Relaxed structures from a DFT study of the reaction GaCl(g) → GaCl* (adsorption of a growth species) on clean GaN(000-1)-2×2 with Ga adatoms

They can include metastable forms and reference structures, such as a clean host or a free molecule. Learned potentials proposed many of the starting structures, and made any amorphous part.

A slab (ClGa52H18N51), relaxed in r2SCAN+rVV10 with the first 45 atoms held:
122
Lattice="11.0051 0 0 -5.5026 9.5307 0 0 0 27.5" pbc="T T F"
H 0.884 0.057 6
H 2.359 0.795 6
H 7.762 2.325 6
H 6.386 3.234 6
H 7.861 3.972 6
H 2.26 5.502 6
H 0.884 6.411 6
H 2.359 7.149 6
H -3.243 8.679 6
N 1.834 0 6.337
N 7.337 3.177 6.337
N 1.834 6.354 6.337
H 7.337 0 6.707
H -0.917 1.588 6.707
H 4.586 1.588 6.707
H 1.834 3.177 6.707
H -0.917 4.765 6.707
H 4.585 4.765 6.707
H -3.668 6.354 6.707
H -0.917 7.942 6.707
H 4.585 7.942 6.707
Ga 1.834 0 8.277
Ga 7.337 0 8.277
Ga -0.917 1.588 8.277
Ga 4.586 1.588 8.277
Ga 1.834 3.177 8.277
Ga 7.337 3.177 8.277
Ga -0.917 4.765 8.277
Ga 4.585 4.765 8.277
Ga -3.668 6.354 8.277
Ga 1.834 6.354 8.277
Ga -0.917 7.942 8.277
Ga 4.585 7.942 8.277
N 3.668 0 8.915
N 9.171 0 8.915
N 0.917 1.588 8.915
N 6.42 1.588 8.915
N -1.834 3.177 8.915
N 3.668 3.177 8.915
N 0.917 4.765 8.915
N 6.42 4.765 8.915
N -1.834 6.354 8.915
N 3.668 6.354 8.915
N -4.585 7.942 8.915
N 0.917 7.942 8.915
Ga -1.841 6.362 10.849
Ga 9.163 0.001 10.851
Ga 0.918 1.581 10.851
Ga 6.418 1.597 10.875
Ga 3.672 3.178 10.853
Ga 9.157 3.172 10.861
Ga 0.931 4.769 10.863
Ga 6.419 4.761 10.864
Ga 3.673 6.344 10.866
Ga -4.572 7.934 10.867
Ga 0.912 7.947 10.852
Ga -1.832 9.53 10.874
N -0.918 4.767 11.449
N 1.834 0.001 11.505
N -0.912 1.591 11.499
N 4.583 1.593 11.507
N 1.834 3.163 11.5
N 7.33 3.188 11.538
N 4.597 4.757 11.533
N 7.338 6.335 11.54
N 1.834 6.375 11.497
N -0.911 7.936 11.532
N 4.592 7.941 11.462
N 1.82 9.528 11.511
Ga -0.907 1.578 13.442
Ga 1.841 3.135 13.444
Ga -0.918 4.774 13.357
Ga 1.841 6.417 13.435
Ga 4.592 7.937 13.386
Ga -3.669 9.529 13.447
Ga 4.575 1.616 13.452
Ga 7.309 3.208 13.497
Ga 4.594 4.747 13.5
Ga 7.331 6.307 13.506
Ga -0.891 7.938 13.49
Ga 1.806 9.529 13.466
N 0.925 4.779 13.929
N 3.672 -0.001 14.045
N -1.822 3.203 14.021
N 3.677 6.358 14.017
N -4.576 7.928 14.029
N 3.658 9.52 14.006
N 6.415 1.601 14.077
N 3.638 3.184 14.141
N -1.81 6.321 14.111
N 0.909 1.56 14.177
N 6.402 4.763 14.31
N 0.915 7.961 14.254
Ga 0.97 4.834 15.786
Ga -1.767 3.254 15.917
Ga 3.726 6.445 15.943
Ga 6.305 7.918 15.946
Ga 3.703 9.425 15.932
Ga 3.738 0.126 15.963
Ga 6.312 1.631 16.019
Ga -1.728 6.241 16.04
Ga 3.634 3.135 16.146
Ga 0.874 1.517 16.192
Ga 0.943 7.989 16.346
Ga 6.375 4.763 16.432
N 9.966 1.572 16.614
N 1.904 6.313 16.641
N 4.587 7.943 16.617
N 4.569 1.618 16.673
N 1.678 3.221 16.712
N -0.746 4.707 16.696
N -3.61 9.418 16.683
N 7.415 0.15 16.769
N 7.443 3.106 16.761
N -3.576 6.437 16.762
N -1.025 7.946 16.752
N 4.379 4.812 16.852
Ga 8.365 1.64 17.734
Ga -2.764 7.979 17.669
Ga 2.699 5.132 18.051
Ga 0.421 3.944 18.154
Cl -1.027 2.808 19.53

A slab (ClGa52H18N51), relaxed in r2SCAN+rVV10 with the first 45 atoms held:
122
Lattice="11.0051 0 0 -5.5026 9.5307 0 0 0 27.5" pbc="T T F"
H 0.884 0.057 6
H 2.359 0.795 6
H 7.762 2.325 6
H 6.386 3.234 6
H 7.861 3.972 6
H 2.26 5.502 6
H 0.884 6.411 6
H 2.359 7.149 6
H -3.243 8.679 6
N 1.834 0 6.337
N 7.337 3.177 6.337
N 1.834 6.354 6.337
H 7.337 0 6.707
H -0.917 1.588 6.707
H 4.586 1.588 6.707
H 1.834 3.177 6.707
H -0.917 4.765 6.707
H 4.585 4.765 6.707
H -3.668 6.354 6.707
H -0.917 7.942 6.707
H 4.585 7.942 6.707
Ga 1.834 0 8.277
Ga 7.337 0 8.277
Ga -0.917 1.588 8.277
Ga 4.586 1.588 8.277
Ga 1.834 3.177 8.277
Ga 7.337 3.177 8.277
Ga -0.917 4.765 8.277
Ga 4.585 4.765 8.277
Ga -3.668 6.354 8.277
Ga 1.834 6.354 8.277
Ga -0.917 7.942 8.277
Ga 4.585 7.942 8.277
N 3.668 0 8.915
N 9.171 0 8.915
N 0.917 1.588 8.915
N 6.42 1.588 8.915
N -1.834 3.177 8.915
N 3.668 3.177 8.915
N 0.917 4.765 8.915
N 6.42 4.765 8.915
N -1.834 6.354 8.915
N 3.668 6.354 8.915
N -4.585 7.942 8.915
N 0.917 7.942 8.915
Ga 9.174 0.005 10.847
Ga 3.654 0.001 10.863
Ga 0.927 1.594 10.858
Ga 6.424 1.599 10.857
Ga -1.834 3.185 10.869
Ga 3.661 3.181 10.864
Ga 0.924 4.763 10.868
Ga 6.424 4.762 10.859
Ga -1.839 6.347 10.857
Ga 3.663 6.338 10.862
Ga -4.577 7.941 10.86
Ga 0.915 7.935 10.851
N 1.818 0.003 11.528
N -0.903 1.596 11.493
N 4.588 1.585 11.475
N 1.825 3.175 11.544
N 7.337 3.184 11.525
N -0.904 4.768 11.507
N 4.602 4.763 11.517
N 7.328 6.348 11.529
N 1.83 6.359 11.522
N -0.918 7.943 11.486
N 4.586 7.932 11.461
N 1.827 9.526 11.484
Ga 7.313 0 13.412
Ga -0.867 1.619 13.43
Ga 4.585 1.594 13.405
Ga -0.942 7.946 13.417
Ga 4.58 7.907 13.374
Ga 1.792 0.021 13.483
Ga 1.824 3.182 13.524
Ga 7.347 3.197 13.481
Ga 4.63 4.742 13.472
Ga -0.87 4.772 13.454
Ga 1.821 6.35 13.471
Ga 7.316 6.322 13.487
N 9.182 -0.001 13.934
N 3.647 0.004 14.02
N 3.68 3.169 14.04
N 3.672 6.338 14.045
N -1.839 6.354 14.039
N 6.43 1.582 14.062
N -1.812 3.182 14.055
N 6.378 7.932 14.098
N 0.883 7.962 14.132
N 0.945 4.794 14.182
N 0.911 1.586 14.257
N 6.445 4.749 14.263
Ga 9.278 0.013 15.788
Ga 3.681 0.131 15.935
Ga 6.311 1.604 15.992
Ga 3.72 3.127 15.982
Ga -1.723 3.276 15.984
Ga -1.78 6.23 15.955
Ga 3.707 6.228 15.959
Ga 6.27 7.916 16.022
Ga 0.772 7.966 16.073
Ga 0.93 4.788 16.229
Ga 0.949 1.632 16.356
Ga 6.418 4.718 16.373
N 4.582 1.584 16.636
N 4.445 7.929 16.638
N 7.478 0.005 16.713
N 9.993 1.57 16.711
N 4.534 4.712 16.748
N -0.884 4.783 16.678
N -3.623 6.448 16.75
N -1.076 7.961 16.658
N -3.648 9.411 16.738
N 7.454 3.012 16.78
N 1.941 3.24 16.791
N 1.911 6.546 16.8
Ga -2.735 7.943 17.658
Ga 2.846 7.994 17.745
Ga 8.331 1.543 17.751
Ga 3.078 4.047 18.467
Cl 3.036 9.453 19.59

A slab (ClGa52H18N51), relaxed in r2SCAN+rVV10 with the first 45 atoms held:
122
Lattice="11.0051 0 0 -5.5026 9.5307 0 0 0 27.5" pbc="T T F"
H 0.884 0.057 6
H 2.359 0.795 6
H 7.762 2.325 6
H 6.386 3.234 6
H 7.861 3.972 6
H 2.26 5.502 6
H 0.884 6.411 6
H 2.359 7.149 6
H -3.243 8.679 6
N 1.834 0 6.337
N 7.337 3.177 6.337
N 1.834 6.354 6.337
H 7.337 0 6.707
H -0.917 1.588 6.707
H 4.586 1.588 6.707
H 1.834 3.177 6.707
H -0.917 4.765 6.707
H 4.585 4.765 6.707
H -3.668 6.354 6.707
H -0.917 7.942 6.707
H 4.585 7.942 6.707
Ga 1.834 0 8.277
Ga 7.337 0 8.277
Ga -0.917 1.588 8.277
Ga 4.586 1.588 8.277
Ga 1.834 3.177 8.277
Ga 7.337 3.177 8.277
Ga -0.917 4.765 8.277
Ga 4.585 4.765 8.277
Ga -3.668 6.354 8.277
Ga 1.834 6.354 8.277
Ga -0.917 7.942 8.277
Ga 4.585 7.942 8.277
N 3.668 0 8.915
N 9.171 0 8.915
N 0.917 1.588 8.915
N 6.42 1.588 8.915
N -1.834 3.177 8.915
N 3.668 3.177 8.915
N 0.917 4.765 8.915
N 6.42 4.765 8.915
N -1.834 6.354 8.915
N 3.668 6.354 8.915
N -4.585 7.942 8.915
N 0.917 7.942 8.915
Ga 3.657 3.187 10.85
Ga 0.916 1.584 10.859
Ga 6.425 1.585 10.859
Ga -1.83 3.17 10.857
Ga 0.926 4.772 10.877
Ga 6.418 4.768 10.851
Ga -1.828 6.363 10.851
Ga 3.659 6.351 10.868
Ga 0.921 7.929 10.858
Ga -4.587 7.952 10.87
Ga -1.844 9.526 10.861
Ga 3.674 9.524 10.857
N 1.833 0.01 11.535
N -0.91 1.585 11.52
N 4.578 1.591 11.461
N 1.823 3.164 11.516
N 7.336 3.185 11.489
N -0.919 4.763 11.475
N 4.593 4.767 11.516
N -3.668 6.355 11.487
N 1.837 6.362 11.55
N 4.583 7.929 11.507
N -0.906 7.954 11.523
N 1.833 9.515 11.493
Ga 4.557 1.611 13.375
Ga 7.348 3.197 13.418
Ga -0.913 4.763 13.406
Ga -3.653 6.374 13.418
Ga 1.836 9.472 13.43
Ga 1.817 0.034 13.494
Ga -0.905 1.569 13.476
Ga 1.792 3.15 13.471
Ga 4.588 4.779 13.466
Ga 1.844 6.361 13.529
Ga 4.568 7.897 13.455
Ga -0.878 7.967 13.478
N 6.413 1.579 13.936
N 3.653 3.182 14.043
N 0.904 4.759 14.039
N -1.82 6.37 14.019
N -4.583 7.946 14.04
N 3.681 0.04 14.098
N 9.161 3.17 14.062
N 6.453 4.785 14.132
N 3.662 9.51 14.053
N 3.68 6.315 14.182
N 0.89 1.576 14.264
N 0.918 7.949 14.257
Ga 6.377 1.487 15.79
Ga -1.727 6.279 15.935
Ga 3.722 0.141 16.022
Ga 3.542 3.207 15.959
Ga -1.766 3.263 15.992
Ga 0.847 4.749 15.98
Ga 6.284 7.957 15.958
Ga 3.699 9.385 15.982
Ga 6.513 4.88 16.073
Ga 3.68 6.332 16.232
Ga 0.877 1.614 16.373
Ga 0.94 7.89 16.359
N 4.643 1.716 16.638
N -0.92 4.77 16.636
N 7.369 0.09 16.711
N 7.271 3.051 16.713
N 1.815 3.251 16.749
N -3.572 6.482 16.659
N 4.583 7.905 16.678
N -1.03 7.985 16.74
N -3.609 9.445 16.75
N 9.887 1.569 16.78
N 4.714 4.602 16.802
N 1.836 6.225 16.792
Ga 5.501 3.067 17.746
Ga -2.758 7.927 17.66
Ga 8.176 1.543 17.752
Ga 1.964 4.799 18.46
Cl 6.672 2.162 19.588

A slab (ClGa52H18N51), relaxed in r2SCAN+rVV10 with the first 45 atoms held:
122
Lattice="11.0051 0 0 -5.5026 9.5307 0 0 0 27.5" pbc="T T F"
H 0.884 0.057 6
H 2.359 0.795 6
H 7.762 2.325 6
H 6.386 3.234 6
H 7.861 3.972 6
H 2.26 5.502 6
H 0.884 6.411 6
H 2.359 7.149 6
H -3.243 8.679 6
N 1.834 0 6.337
N 7.337 3.177 6.337
N 1.834 6.354 6.337
H 7.337 0 6.707
H -0.917 1.588 6.707
H 4.586 1.588 6.707
H 1.834 3.177 6.707
H -0.917 4.765 6.707
H 4.585 4.765 6.707
H -3.668 6.354 6.707
H -0.917 7.942 6.707
H 4.585 7.942 6.707
Ga 1.834 0 8.277
Ga 7.337 0 8.277
Ga -0.917 1.588 8.277
Ga 4.586 1.588 8.277
Ga 1.834 3.177 8.277
Ga 7.337 3.177 8.277
Ga -0.917 4.765 8.277
Ga 4.585 4.765 8.277
Ga -3.668 6.354 8.277
Ga 1.834 6.354 8.277
Ga -0.917 7.942 8.277
Ga 4.585 7.942 8.277
N 3.668 0 8.915
N 9.171 0 8.915
N 0.917 1.588 8.915
N 6.42 1.588 8.915
N -1.834 3.177 8.915
N 3.668 3.177 8.915
N 0.917 4.765 8.915
N 6.42 4.765 8.915
N -1.834 6.354 8.915
N 3.668 6.354 8.915
N -4.585 7.942 8.915
N 0.917 7.942 8.915
Ga -1.837 6.365 10.847
Ga 3.662 0 10.87
Ga 0.92 1.582 10.854
Ga 6.422 1.588 10.868
Ga 3.669 3.183 10.853
Ga 9.166 3.165 10.859
Ga 0.928 4.767 10.868
Ga 6.42 4.763 10.857
Ga 3.666 6.347 10.865
Ga -4.583 7.946 10.868
Ga 0.92 7.943 10.854
Ga 3.665 9.53 10.858
N -0.922 4.764 11.446
N 1.828 0.007 11.527
N -0.904 1.583 11.515
N 4.582 1.593 11.487
N 1.833 3.162 11.511
N 7.333 3.182 11.511
N 4.597 4.766 11.529
N 7.332 6.348 11.505
N 1.834 6.368 11.517
N -0.904 7.948 11.515
N 4.582 7.935 11.487
N 1.827 9.523 11.521
Ga 4.572 1.61 13.419
Ga -0.93 4.765 13.36
Ga 4.572 7.92 13.419
Ga 1.817 0.018 13.482
Ga -0.888 1.575 13.468
Ga 1.834 3.145 13.461
Ga 7.333 3.186 13.457
Ga 4.607 4.765 13.488
Ga 7.333 6.344 13.451
Ga 1.834 6.385 13.467
Ga -0.888 7.955 13.468
Ga 1.817 9.512 13.477
N 3.667 0.011 14.047
N 6.409 1.592 14.042
N -1.824 3.173 14.02
N 0.908 4.765 13.954
N -1.824 6.357 14.018
N 6.409 7.937 14.042
N 3.667 9.519 14.046
N 3.662 3.193 14.097
N 3.663 6.338 14.1
N 6.45 4.766 14.217
N 0.917 1.587 14.263
N 0.917 7.944 14.263
Ga 0.79 4.764 15.833
Ga -1.753 3.263 15.94
Ga -1.753 6.267 15.939
Ga 3.714 0.135 15.969
Ga 6.275 1.605 15.963
Ga 6.275 7.924 15.963
Ga 3.713 9.395 15.967
Ga 3.672 3.146 16.053
Ga 3.672 6.384 16.055
Ga 6.536 4.765 16.239
Ga 0.902 1.592 16.345
Ga 0.902 7.938 16.345
N -0.897 4.765 16.612
N 7.376 0.104 16.721
N 4.558 1.632 16.673
N 9.965 1.566 16.716
N 7.422 3.063 16.692
N 1.812 3.311 16.73
N 4.653 4.765 16.743
N 1.812 6.218 16.73
N -3.583 6.467 16.693
N 4.558 7.899 16.673
N -1.04 7.963 16.716
N -3.629 9.425 16.721
Ga 8.251 1.585 17.65
Ga -2.754 7.945 17.65
Ga 2.085 4.765 18.021
Ga 4.403 4.761 18.615
Cl 6.024 4.752 19.994

A slab (ClGa52H18N51), relaxed in r2SCAN+rVV10 with the first 45 atoms held:
122
Lattice="11.0051 0 0 -5.5026 9.5307 0 0 0 27.5" pbc="T T F"
H 0.884 0.057 6
H 2.359 0.795 6
H 7.762 2.325 6
H 6.386 3.234 6
H 7.861 3.972 6
H 2.26 5.502 6
H 0.884 6.411 6
H 2.359 7.149 6
H -3.243 8.679 6
N 1.834 0 6.337
N 7.337 3.177 6.337
N 1.834 6.354 6.337
H 7.337 0 6.707
H -0.917 1.588 6.707
H 4.586 1.588 6.707
H 1.834 3.177 6.707
H -0.917 4.765 6.707
H 4.585 4.765 6.707
H -3.668 6.354 6.707
H -0.917 7.942 6.707
H 4.585 7.942 6.707
Ga 1.834 0 8.277
Ga 7.337 0 8.277
Ga -0.917 1.588 8.277
Ga 4.586 1.588 8.277
Ga 1.834 3.177 8.277
Ga 7.337 3.177 8.277
Ga -0.917 4.765 8.277
Ga 4.585 4.765 8.277
Ga -3.668 6.354 8.277
Ga 1.834 6.354 8.277
Ga -0.917 7.942 8.277
Ga 4.585 7.942 8.277
N 3.668 0 8.915
N 9.171 0 8.915
N 0.917 1.588 8.915
N 6.42 1.588 8.915
N -1.834 3.177 8.915
N 3.668 3.177 8.915
N 0.917 4.765 8.915
N 6.42 4.765 8.915
N -1.834 6.354 8.915
N 3.668 6.354 8.915
N -4.585 7.942 8.915
N 0.917 7.942 8.915
Ga 9.173 0.001 10.855
Ga 0.915 1.585 10.854
Ga 6.433 1.594 10.859
Ga 3.664 3.185 10.855
Ga 9.171 3.174 10.87
Ga 0.924 4.771 10.865
Ga 6.423 4.766 10.854
Ga -1.836 6.353 10.855
Ga 3.66 6.35 10.865
Ga -4.582 7.941 10.87
Ga 0.919 7.939 10.857
Ga -1.845 9.522 10.859
N 4.589 1.582 11.446
N 1.824 0.008 11.52
N -0.907 1.587 11.52
N 1.821 3.169 11.51
N 7.335 3.19 11.52
N -0.909 4.764 11.486
N 4.599 4.773 11.511
N 7.333 6.344 11.52
N 1.829 6.363 11.535
N -0.91 7.942 11.505
N 4.583 7.935 11.486
N 1.831 9.524 11.505
Ga 4.592 1.576 13.359
Ga -0.891 4.764 13.419
Ga 4.573 7.919 13.418
Ga 1.808 0.018 13.472
Ga -0.892 1.582 13.476
Ga 1.807 3.16 13.461
Ga 7.334 3.208 13.472
Ga 4.613 4.781 13.461
Ga 7.33 6.329 13.476
Ga 1.823 6.373 13.493
Ga -0.907 7.944 13.451
Ga 1.828 9.523 13.451
N 3.662 0.007 14.019
N 6.417 1.598 14.019
N -1.823 3.181 14.046
N 3.673 3.169 13.952
N -1.825 6.347 14.04
N 6.411 7.935 14.046
N 3.67 9.52 14.04
N 0.934 4.767 14.099
N 3.659 6.34 14.099
N 0.902 7.969 14.216
N 0.916 1.588 14.262
N 6.421 4.766 14.262
Ga 3.731 3.067 15.831
Ga 3.704 0.114 15.939
Ga 6.303 1.615 15.939
Ga -1.739 3.283 15.967
Ga -1.747 6.237 15.961
Ga 6.28 7.912 15.968
Ga 3.726 9.396 15.96
Ga 0.889 4.752 16.054
Ga 3.694 6.372 16.054
Ga 0.859 8.043 16.238
Ga 0.928 1.577 16.344
Ga 6.424 4.75 16.344
N 4.575 1.607 16.612
N 7.392 0.13 16.691
N 9.978 1.569 16.721
N 7.417 3.08 16.715
N 1.963 3.225 16.729
N 4.48 4.678 16.729
N -0.866 4.763 16.671
N -3.597 6.439 16.72
N 1.801 6.411 16.741
N 4.562 7.897 16.672
N -1.058 7.959 16.691
N -3.625 9.413 16.715
Ga 8.258 1.587 17.648
Ga -2.752 7.938 17.648
Ga 3.086 4.187 18.019
Ga 1.924 6.193 18.613
Cl 1.111 7.594 19.993
